Relaxed structures from a DFT study of the ligand transfer F* + AlCl(CH3)2 → CH3* + AlFCl(CH3), which hands CH3 to a top Ga atom (originally bonded to 3 F and 2 O; already with 1 CH3 in place of as many F) on fluorinated β-Ga2O3(010), with 11.6 F per nm²

They can include metastable forms and reference structures, such as a clean host or a free molecule. Learned potentials proposed many of the starting structures, and made any amorphous part.

A slab (CF31Ga48H3O56), relaxed in r2SCAN+rVV10 with the first 48 atoms held:
139
Lattice="11.595 0 0 -2.9132 11.8541 0 0 0 27.5" pbc="T T F"
F 0.421 1.846 6.002
F 6.207 1.847 6.006
F 2.45 10.017 6.001
F 8.243 10.016 6
F 1.438 5.93 6.186
F 7.235 5.929 6.186
F 4.337 5.929 6.371
F 10.134 5.93 6.371
Ga 0.072 5.023 7.224
Ga 5.868 5.022 7.224
Ga 2.802 6.839 7.224
Ga 8.6 6.838 7.224
F 1.545 0.019 7.572
F 7.342 0.02 7.572
Ga 1.18 1.976 7.566
Ga 6.975 1.976 7.567
O 1.456 3.825 7.609
F 4.438 3.794 7.647
O 7.253 3.825 7.608
F 10.237 3.793 7.646
O 1.418 8.035 7.608
O 7.216 8.034 7.609
F -1.565 8.067 7.646
F 4.232 8.066 7.645
Ga 1.692 9.885 7.566
Ga 7.489 9.884 7.566
F 1.327 11.842 7.574
F 7.126 11.844 7.573
O 0.003 5.939 8.832
O 2.871 5.923 8.832
O 5.801 5.938 8.832
O 8.669 5.922 8.832
O 2.711 2.022 8.922
O 8.508 2.022 8.923
Ga 2.882 4.02 8.894
Ga 8.68 4.019 8.893
Ga -0.009 7.841 8.893
Ga 5.79 7.84 8.894
O 0.161 9.838 8.921
O 5.959 9.839 8.92
Ga 4.268 1.071 9.055
Ga 10.066 1.071 9.054
O 0.104 1.823 9.086
O 5.9 1.823 9.087
O 2.77 10.037 9.085
O 8.567 10.038 9.085
Ga -1.396 10.79 9.053
Ga 4.402 10.79 9.053
Ga -0.041 4.856 10.328
Ga 5.755 4.853 10.326
Ga 2.913 7.008 10.327
Ga 8.713 7.006 10.326
O 4.15 3.974 10.378
O 9.951 3.97 10.379
O -1.279 7.895 10.38
O 4.517 7.893 10.379
O 1.531 3.854 10.47
O 7.33 3.852 10.472
O 1.341 8.015 10.474
O 7.137 8.007 10.468
O 4.266 0.065 10.597
O 10.063 0.055 10.581
Ga 1.344 1.862 10.56
Ga 7.133 1.861 10.565
Ga 1.535 10.009 10.564
Ga 7.328 9.997 10.556
O -1.391 11.802 10.577
O 4.412 11.802 10.578
Ga 2.97 4.073 11.898
Ga 8.771 4.069 11.898
O 0.05 5.874 11.875
O 5.854 5.87 11.873
O 2.818 5.994 11.874
O 8.628 5.991 11.875
Ga -0.096 7.791 11.898
Ga 5.697 7.784 11.896
O 2.781 2.075 11.977
O 8.576 2.078 11.986
O 0.096 9.783 11.994
O 5.892 9.778 11.985
Ga 10.152 1.085 12.113
O 0.172 1.948 12.083
O 5.966 1.942 12.083
O 2.704 9.914 12.089
O 8.502 9.896 12.075
Ga -1.485 10.771 12.102
Ga 4.317 10.779 12.11
Ga 4.352 1.075 12.162
O 4.213 4.084 13.37
O 10.014 4.065 13.378
Ga 0.042 4.842 13.398
Ga 5.839 4.844 13.401
Ga 2.838 7.003 13.411
Ga 8.643 7.014 13.401
O -1.331 7.801 13.386
O 4.459 7.789 13.38
O 1.601 3.905 13.509
O 7.404 3.912 13.518
O 7.076 7.947 13.517
O 1.285 7.964 13.536
Ga 7.242 9.988 13.55
O 10.121 0.041 13.624
Ga 1.444 1.861 13.556
Ga 7.207 1.867 13.573
Ga 1.445 10.009 13.568
O -1.461 11.801 13.617
O 4.365 11.809 13.627
O 4.319 0.048 13.686
O 2.792 2.093 14.846
F 5.736 2.093 14.816
F -0.042 2.064 14.872
O 8.566 2.108 14.889
Ga 3.1 3.935 14.875
Ga 8.885 3.966 14.876
F 0.095 5.938 14.871
F 2.783 5.904 14.876
F 5.899 5.936 14.881
F 8.589 5.923 14.876
Ga -0.197 7.89 14.883
Ga 5.591 7.879 14.877
O 5.917 9.736 14.889
O 0.115 9.757 14.919
F 2.918 9.802 14.896
F 8.714 9.76 14.86
Ga 10.013 1.057 15.196
Ga -1.358 10.79 15.176
Ga 4.483 10.794 15.187
Ga 4.216 1.007 15.355
F 3.946 4.053 16.396
F 9.756 4.059 16.383
F -1.053 7.792 16.399
F 4.698 7.803 16.374
F 10.139 0.013 16.558
F -1.539 11.782 16.574
F 4.276 11.788 16.579
C 4.359 0.321 17.14
H 1.594 11.098 17.146
H 5.211 0.802 17.615
H 3.434 0.569 17.654

A slab (AlC3ClF31Ga48H9O56), relaxed in r2SCAN+rVV10 with the first 48 atoms held:
149
Lattice="11.595 0 0 -2.9132 11.8541 0 0 0 27.5" pbc="T T F"
F 0.421 1.846 6.002
F 6.207 1.847 6.006
F 2.45 10.017 6.001
F 8.243 10.016 6
F 1.438 5.93 6.186
F 7.235 5.929 6.186
F 4.337 5.929 6.371
F 10.134 5.93 6.371
Ga 0.072 5.023 7.224
Ga 5.868 5.022 7.224
Ga 2.802 6.839 7.224
Ga 8.6 6.838 7.224
F 1.545 0.019 7.572
F 7.342 0.02 7.572
Ga 1.18 1.976 7.566
Ga 6.975 1.976 7.567
O 1.456 3.825 7.609
F 4.438 3.794 7.647
O 7.253 3.825 7.608
F 10.237 3.793 7.646
O 1.418 8.035 7.608
O 7.216 8.034 7.609
F -1.565 8.067 7.646
F 4.232 8.066 7.645
Ga 1.692 9.885 7.566
Ga 7.489 9.884 7.566
F 1.327 11.842 7.574
F 7.126 11.844 7.573
O 0.003 5.939 8.832
O 2.871 5.923 8.832
O 5.801 5.938 8.832
O 8.669 5.922 8.832
O 2.711 2.022 8.922
O 8.508 2.022 8.923
Ga 2.882 4.02 8.894
Ga 8.68 4.019 8.893
Ga -0.009 7.841 8.893
Ga 5.79 7.84 8.894
O 0.161 9.838 8.921
O 5.959 9.839 8.92
Ga 4.268 1.071 9.055
Ga 10.066 1.071 9.054
O 0.104 1.823 9.086
O 5.9 1.823 9.087
O 2.77 10.037 9.085
O 8.567 10.038 9.085
Ga -1.396 10.79 9.053
Ga 4.402 10.79 9.053
Ga -0.041 4.849 10.323
Ga 5.75 4.858 10.336
Ga 2.912 7.004 10.329
Ga 8.715 7.008 10.323
O 4.144 3.979 10.4
O 9.948 3.968 10.382
O -1.281 7.9 10.377
O 4.52 7.885 10.382
O 1.533 3.855 10.471
O 7.327 3.856 10.47
O 1.34 8.011 10.47
O 7.137 8.003 10.469
O 4.27 0.063 10.592
O 10.058 0.057 10.58
Ga 1.345 1.87 10.56
Ga 7.131 1.864 10.563
Ga 1.536 10.006 10.56
Ga 7.328 9.999 10.554
O -1.384 11.808 10.574
O 4.408 11.806 10.577
Ga 2.972 4.077 11.938
Ga 8.757 4.073 11.896
O 0.036 5.875 11.867
O 5.838 5.854 11.898
O 2.812 5.999 11.881
O 8.623 5.992 11.87
Ga -0.096 7.791 11.891
Ga 5.702 7.775 11.896
O 2.786 2.077 11.981
O 8.571 2.081 11.986
O 0.1 9.783 11.986
O 5.896 9.778 11.977
Ga 4.354 1.078 12.148
Ga 10.154 1.092 12.109
O 0.177 1.945 12.083
O 5.959 1.962 12.083
O 2.714 9.898 12.078
O 8.508 9.905 12.068
Ga -1.478 10.776 12.098
Ga 4.321 10.773 12.102
O 9.99 4.065 13.385
Ga 0.019 4.836 13.383
Ga 5.789 4.824 13.435
Ga 2.851 7.015 13.409
Ga 8.648 7.016 13.392
O -1.334 7.82 13.374
O 4.473 7.801 13.386
O 1.573 3.9 13.487
O 7.377 3.912 13.532
O 4.138 4.125 13.479
O 1.29 7.967 13.53
O 7.087 7.957 13.505
Ga 7.251 9.996 13.537
O 10.124 0.045 13.618
Ga 1.462 1.862 13.556
Ga 7.212 1.87 13.566
Ga 1.453 9.996 13.553
O -1.447 11.806 13.616
O 4.364 11.811 13.614
O 4.334 0.031 13.653
O 2.846 2.093 14.835
F 5.755 2.067 14.834
F 0.073 5.96 14.833
F -0.035 2.053 14.86
O 8.572 2.105 14.882
Ga 8.857 3.97 14.88
F 8.601 5.938 14.871
F 2.835 5.973 14.912
F 5.934 5.951 14.886
Ga -0.202 7.898 14.872
Ga 5.625 7.89 14.865
O 0.121 9.762 14.912
F 2.939 9.792 14.887
O 5.929 9.75 14.877
F 8.719 9.765 14.855
Ga 2.928 3.964 14.994
Ga 10.019 1.055 15.19
Ga -1.353 10.793 15.174
Ga 4.495 10.804 15.174
Ga 4.237 0.969 15.316
F 4.272 4.147 16.371
F 9.642 4.08 16.432
F -1.039 7.803 16.4
F 4.83 7.808 16.416
F 10.137 0.027 16.565
F -1.566 11.781 16.572
F 4.303 11.79 16.575
Cl 1.475 4.092 16.797
H 1.786 10.942 16.927
C 4.387 0.124 17.035
H 3.416 0.165 17.521
H 5.133 0.657 17.62
H 3.05 6.961 17.81
Al 3.456 4.436 17.994
C 3.42 6.276 18.572
H 3.299 2.007 18.847
H 4.399 6.648 18.884
H 4.875 2.696 19.228
C 3.808 2.922 19.15
H 2.756 6.352 19.44
H 3.466 3.156 20.163

A slab (AlC3ClF31Ga48H9O56), relaxed in r2SCAN+rVV10 with the first 48 atoms held:
149
Lattice="11.595 0 0 -2.9132 11.8541 0 0 0 27.5" pbc="T T F"
F 0.421 1.846 6.002
F 6.207 1.847 6.006
F 2.45 10.017 6.001
F 8.243 10.016 6
F 1.438 5.93 6.186
F 7.235 5.929 6.186
F 4.337 5.929 6.371
F 10.134 5.93 6.371
Ga 0.072 5.023 7.224
Ga 5.868 5.022 7.224
Ga 2.802 6.839 7.224
Ga 8.6 6.838 7.224
F 1.545 0.019 7.572
F 7.342 0.02 7.572
Ga 1.18 1.976 7.566
Ga 6.975 1.976 7.567
O 1.456 3.825 7.609
F 4.438 3.794 7.647
O 7.253 3.825 7.608
F 10.237 3.793 7.646
O 1.418 8.035 7.608
O 7.216 8.034 7.609
F -1.565 8.067 7.646
F 4.232 8.066 7.645
Ga 1.692 9.885 7.566
Ga 7.489 9.884 7.566
F 1.327 11.842 7.574
F 7.126 11.844 7.573
O 0.003 5.939 8.832
O 2.871 5.923 8.832
O 5.801 5.938 8.832
O 8.669 5.922 8.832
O 2.711 2.022 8.922
O 8.508 2.022 8.923
Ga 2.882 4.02 8.894
Ga 8.68 4.019 8.893
Ga -0.009 7.841 8.893
Ga 5.79 7.84 8.894
O 0.161 9.838 8.921
O 5.959 9.839 8.92
Ga 4.268 1.071 9.055
Ga 10.066 1.071 9.054
O 0.104 1.823 9.086
O 5.9 1.823 9.087
O 2.77 10.037 9.085
O 8.567 10.038 9.085
Ga -1.396 10.79 9.053
Ga 4.402 10.79 9.053
Ga -0.04 4.849 10.322
Ga 5.751 4.858 10.337
Ga 2.913 7.003 10.33
Ga 8.715 7.007 10.323
O 4.145 3.979 10.4
O 9.948 3.967 10.381
O -1.281 7.901 10.377
O 4.521 7.884 10.381
O 1.534 3.855 10.471
O 7.328 3.855 10.47
O 1.34 8.011 10.471
O 7.137 8.003 10.469
O 4.27 0.063 10.592
O 10.06 0.058 10.581
Ga 1.345 1.87 10.561
Ga 7.132 1.864 10.563
Ga 1.536 10.006 10.559
Ga 7.328 10 10.554
O -1.385 11.808 10.575
O 4.408 11.805 10.577
Ga 2.974 4.075 11.939
Ga 8.759 4.073 11.895
O 0.037 5.875 11.866
O 5.839 5.852 11.901
O 2.813 5.998 11.882
O 8.622 5.992 11.87
Ga -0.097 7.79 11.891
Ga 5.704 7.774 11.895
O 2.786 2.078 11.982
O 8.572 2.082 11.987
O 0.099 9.783 11.986
O 5.898 9.779 11.977
Ga 4.355 1.079 12.146
Ga 10.154 1.092 12.111
O 0.177 1.946 12.084
O 5.961 1.961 12.082
O 2.713 9.9 12.077
O 8.509 9.904 12.068
Ga -1.477 10.777 12.098
Ga 4.321 10.772 12.102
O 9.991 4.065 13.383
Ga 0.02 4.835 13.381
Ga 5.789 4.825 13.438
Ga 2.852 7.017 13.408
Ga 8.647 7.015 13.394
O -1.334 7.817 13.376
O 4.471 7.807 13.377
O 1.576 3.9 13.489
O 7.376 3.912 13.536
O 4.142 4.117 13.481
O 1.291 7.968 13.53
O 7.085 7.955 13.505
Ga 7.252 9.995 13.538
O 10.125 0.045 13.62
Ga 1.461 1.862 13.559
Ga 7.213 1.868 13.566
Ga 1.452 9.998 13.552
O -1.45 11.806 13.617
O 4.365 11.81 13.614
O 4.33 0.032 13.65
O 2.838 2.091 14.845
F 5.754 2.061 14.832
F 0.078 5.96 14.83
F -0.035 2.056 14.861
O 8.573 2.104 14.882
Ga 8.859 3.969 14.878
F 8.598 5.936 14.873
F 2.857 5.971 14.908
F 5.924 5.956 14.892
Ga -0.199 7.899 14.872
Ga 5.614 7.893 14.862
O 5.934 9.749 14.88
O 0.12 9.763 14.91
F 2.94 9.795 14.881
F 8.721 9.764 14.856
Ga 2.932 3.963 14.995
Ga 10.02 1.055 15.193
Ga -1.353 10.794 15.175
Ga 4.496 10.802 15.174
Ga 4.234 0.968 15.316
F 4.286 4.076 16.378
F 9.665 4.074 16.42
F -1.023 7.8 16.407
F 4.765 7.828 16.387
F 10.153 0.029 16.567
F -1.557 11.78 16.576
F 4.323 11.792 16.574
Cl 1.488 4.151 16.801
H 1.855 10.926 16.884
C 4.406 0.088 17.016
H 3.432 0.07 17.495
H 5.119 0.641 17.622
Al 3.481 4.339 18.009
H 3.232 6.904 18.022
H 3.123 1.888 18.729
C 3.681 6.144 18.662
H 4.733 6.42 18.777
C 3.636 2.765 19.125
H 4.67 2.48 19.338
H 3.222 6.222 19.652
H 3.173 2.99 20.092

A slab (AlC3ClF31Ga48H9O56), relaxed in r2SCAN+rVV10 with the first 48 atoms held:
149
Lattice="11.595 0 0 -2.9132 11.8541 0 0 0 27.5" pbc="T T F"
F 0.421 1.846 6.002
F 6.207 1.847 6.006
F 2.45 10.017 6.001
F 8.243 10.016 6
F 1.438 5.93 6.186
F 7.235 5.929 6.186
F 4.337 5.929 6.371
F 10.134 5.93 6.371
Ga 0.072 5.023 7.224
Ga 5.868 5.022 7.224
Ga 2.802 6.839 7.224
Ga 8.6 6.838 7.224
F 1.545 0.019 7.572
F 7.342 0.02 7.572
Ga 1.18 1.976 7.566
Ga 6.975 1.976 7.567
O 1.456 3.825 7.609
F 4.438 3.794 7.647
O 7.253 3.825 7.608
F 10.237 3.793 7.646
O 1.418 8.035 7.608
O 7.216 8.034 7.609
F -1.565 8.067 7.646
F 4.232 8.066 7.645
Ga 1.692 9.885 7.566
Ga 7.489 9.884 7.566
F 1.327 11.842 7.574
F 7.126 11.844 7.573
O 0.003 5.939 8.832
O 2.871 5.923 8.832
O 5.801 5.938 8.832
O 8.669 5.922 8.832
O 2.711 2.022 8.922
O 8.508 2.022 8.923
Ga 2.882 4.02 8.894
Ga 8.68 4.019 8.893
Ga -0.009 7.841 8.893
Ga 5.79 7.84 8.894
O 0.161 9.838 8.921
O 5.959 9.839 8.92
Ga 4.268 1.071 9.055
Ga 10.066 1.071 9.054
O 0.104 1.823 9.086
O 5.9 1.823 9.087
O 2.77 10.037 9.085
O 8.567 10.038 9.085
Ga -1.396 10.79 9.053
Ga 4.402 10.79 9.053
Ga -0.032 4.839 10.305
Ga 5.754 4.851 10.326
Ga 2.914 7.006 10.331
Ga 8.71 7.024 10.307
O 4.146 3.978 10.383
O 9.961 3.956 10.36
O -1.283 7.912 10.37
O 4.518 7.894 10.385
O 1.536 3.846 10.467
O 7.332 3.846 10.463
O 1.348 8.028 10.479
O 7.135 8.014 10.463
O 4.275 0.07 10.61
O 10.061 0.068 10.605
Ga 1.338 1.857 10.565
Ga 7.132 1.855 10.564
Ga 1.54 10.02 10.575
Ga 7.321 10.013 10.554
O -1.383 11.801 10.577
O 4.413 11.799 10.576
O 0.076 5.893 11.824
O 8.632 5.982 11.833
Ga 2.974 4.07 11.915
Ga 8.777 4.064 11.856
O 5.848 5.857 11.878
O 2.816 6.003 11.883
Ga -0.098 7.8 11.876
Ga 5.706 7.775 11.899
O 2.785 2.069 11.981
O 8.587 2.076 12.002
O 0.09 9.78 11.998
O 5.892 9.777 11.995
O 0.16 1.945 12.078
O 5.974 1.941 12.075
O 2.692 9.932 12.13
O 8.508 9.907 12.062
Ga -1.48 10.789 12.113
Ga 4.315 10.774 12.098
Ga 4.36 1.078 12.191
Ga 10.154 1.058 12.189
O 10.038 4.12 13.331
Ga 0.079 4.867 13.336
O 4.183 4.104 13.396
Ga 5.82 4.809 13.399
Ga 2.844 7.003 13.421
Ga 8.651 6.992 13.358
O -1.3 7.714 13.37
O 4.463 7.794 13.398
O 1.613 3.913 13.474
O 7.424 3.931 13.476
O 7.082 7.901 13.466
Ga 1.444 1.891 13.55
Ga 7.24 1.891 13.573
O 1.319 8.002 13.59
Ga 1.391 10.021 13.596
Ga 7.294 9.964 13.55
O -1.501 11.835 13.611
O 4.368 11.827 13.612
O 4.285 0.046 13.72
O 10.066 0.021 13.72
F 5.785 2.128 14.737
F 8.833 9.548 14.729
F -0.091 2.112 14.794
O 2.81 2.12 14.849
Ga 8.901 3.98 14.771
F 0.119 5.93 14.825
O 8.66 2.168 14.903
F 2.814 5.923 14.908
F 5.947 5.907 14.877
F 8.592 5.905 14.865
Ga 5.62 7.818 14.869
Ga -0.21 7.912 14.883
O 5.996 9.65 14.895
O 0 9.762 14.883
Ga 3.098 3.956 14.965
F 2.992 9.965 15.078
Ga 4.624 10.799 15.101
Ga -1.478 10.894 15.216
Ga 4.139 0.968 15.419
Ga 10.051 0.975 15.419
H 1.034 3.798 15.868
F 8.481 11.591 16.011
F 4.255 4.036 16.29
F 9.833 4.362 16.344
F 5.511 11.84 16.289
F 2.386 0.022 16.385
F 4.796 7.752 16.412
F -0.854 7.634 16.488
C 1.201 4.055 16.918
C 5.092 0.489 17.024
H 6.151 0.739 16.956
H 1.609 5.061 17.027
H 2.031 11.287 17.246
H 1.87 3.325 17.374
Cl 10.285 1.776 17.651
Al -0.615 3.943 17.668
H 4.664 1.072 17.84
H -1.068 5.864 19.239
C 10.4 4.78 19.306
H 9.347 4.584 19.522
H -0.615 4.44 20.168

A slab (C2F30Ga48H6O56), relaxed in r2SCAN+rVV10 with the first 48 atoms held:
142
Lattice="11.595 0 0 -2.9132 11.8541 0 0 0 27.5" pbc="T T F"
F 0.421 1.846 6.002
F 6.207 1.847 6.006
F 2.45 10.017 6.001
F 8.243 10.016 6
F 1.438 5.93 6.186
F 7.235 5.929 6.186
F 4.337 5.929 6.371
F 10.134 5.93 6.371
Ga 0.072 5.023 7.224
Ga 5.868 5.022 7.224
Ga 2.802 6.839 7.224
Ga 8.6 6.838 7.224
F 1.545 0.019 7.572
F 7.342 0.02 7.572
Ga 1.18 1.976 7.566
Ga 6.975 1.976 7.567
O 1.456 3.825 7.609
F 4.438 3.794 7.647
O 7.253 3.825 7.608
F 10.237 3.793 7.646
O 1.418 8.035 7.608
O 7.216 8.034 7.609
F -1.565 8.067 7.646
F 4.232 8.066 7.645
Ga 1.692 9.885 7.566
Ga 7.489 9.884 7.566
F 1.327 11.842 7.574
F 7.126 11.844 7.573
O 0.003 5.939 8.832
O 2.871 5.923 8.832
O 5.801 5.938 8.832
O 8.669 5.922 8.832
O 2.711 2.022 8.922
O 8.508 2.022 8.923
Ga 2.882 4.02 8.894
Ga 8.68 4.019 8.893
Ga -0.009 7.841 8.893
Ga 5.79 7.84 8.894
O 0.161 9.838 8.921
O 5.959 9.839 8.92
Ga 4.268 1.071 9.055
Ga 10.066 1.071 9.054
O 0.104 1.823 9.086
O 5.9 1.823 9.087
O 2.77 10.037 9.085
O 8.567 10.038 9.085
Ga -1.396 10.79 9.053
Ga 4.402 10.79 9.053
Ga -0.039 4.856 10.33
Ga 5.75 4.85 10.326
Ga 2.913 7.008 10.322
Ga 8.712 7.004 10.326
O 4.144 3.975 10.395
O 9.951 3.97 10.38
O -1.281 7.892 10.38
O 4.518 7.894 10.377
O 1.532 3.856 10.477
O 7.329 3.853 10.472
O 1.338 8.011 10.468
O 7.136 8.005 10.469
O 4.269 0.064 10.594
O 10.062 0.057 10.582
Ga 1.344 1.87 10.562
Ga 7.133 1.864 10.565
Ga 1.532 10.006 10.557
Ga 7.328 9.999 10.555
O -1.392 11.807 10.574
O 4.41 11.805 10.577
Ga 2.971 4.076 11.938
Ga 8.773 4.069 11.898
O 0.048 5.871 11.882
O 5.847 5.865 11.876
O 2.82 5.998 11.868
O 8.624 5.989 11.875
Ga -0.1 7.788 11.896
Ga 5.698 7.782 11.892
O 2.782 2.077 11.974
O 8.576 2.079 11.988
O 0.091 9.787 11.978
O 5.894 9.781 11.983
Ga 10.155 1.086 12.114
O 0.174 1.949 12.089
O 5.963 1.953 12.085
O 2.71 9.896 12.076
O 8.499 9.896 12.074
Ga -1.489 10.773 12.096
Ga 4.315 10.774 12.103
Ga 4.351 1.08 12.151
O 4.186 4.095 13.437
O 10.016 4.067 13.382
Ga 0.055 4.834 13.405
Ga 5.821 4.831 13.397
Ga 2.836 7.037 13.381
Ga 8.642 7.011 13.4
O -1.341 7.812 13.384
O 4.468 7.808 13.374
O 1.609 3.898 13.543
O 7.397 3.91 13.523
O 7.076 7.945 13.518
O 1.264 7.978 13.502
Ga 1.438 9.991 13.545
Ga 7.239 9.986 13.547
O 10.118 0.038 13.625
Ga 1.456 1.865 13.558
Ga 7.208 1.87 13.572
O -1.467 11.798 13.613
O 4.362 11.81 13.619
O 4.34 0.023 13.654
O 2.825 2.047 14.819
F 5.739 2.076 14.837
F -0.038 2.056 14.885
O 8.567 2.107 14.889
Ga 8.884 3.967 14.873
F 0.068 5.944 14.87
F 5.897 5.92 14.883
F 8.587 5.925 14.878
F 2.745 6.033 14.863
Ga -0.2 7.892 14.875
Ga 5.596 7.875 14.871
O 5.912 9.733 14.892
O 0.115 9.761 14.913
F 2.921 9.79 14.888
F 8.705 9.759 14.864
Ga 3.095 3.925 15.001
Ga 10.015 1.054 15.195
Ga -1.365 10.787 15.169
Ga 4.479 10.795 15.174
Ga 4.218 0.943 15.315
F 9.706 4.065 16.409
F 4.794 7.747 16.418
F -1.027 7.803 16.41
F 10.126 0.024 16.57
F -1.548 11.759 16.583
F 4.272 11.777 16.576
C 3.549 4.24 16.853
H 4.043 5.202 16.968
C 4.364 0.272 17.109
H 1.622 11.051 17.117
H 4.191 3.438 17.22
H 2.629 4.236 17.439
H 3.429 0.494 17.617
H 5.205 0.761 17.596
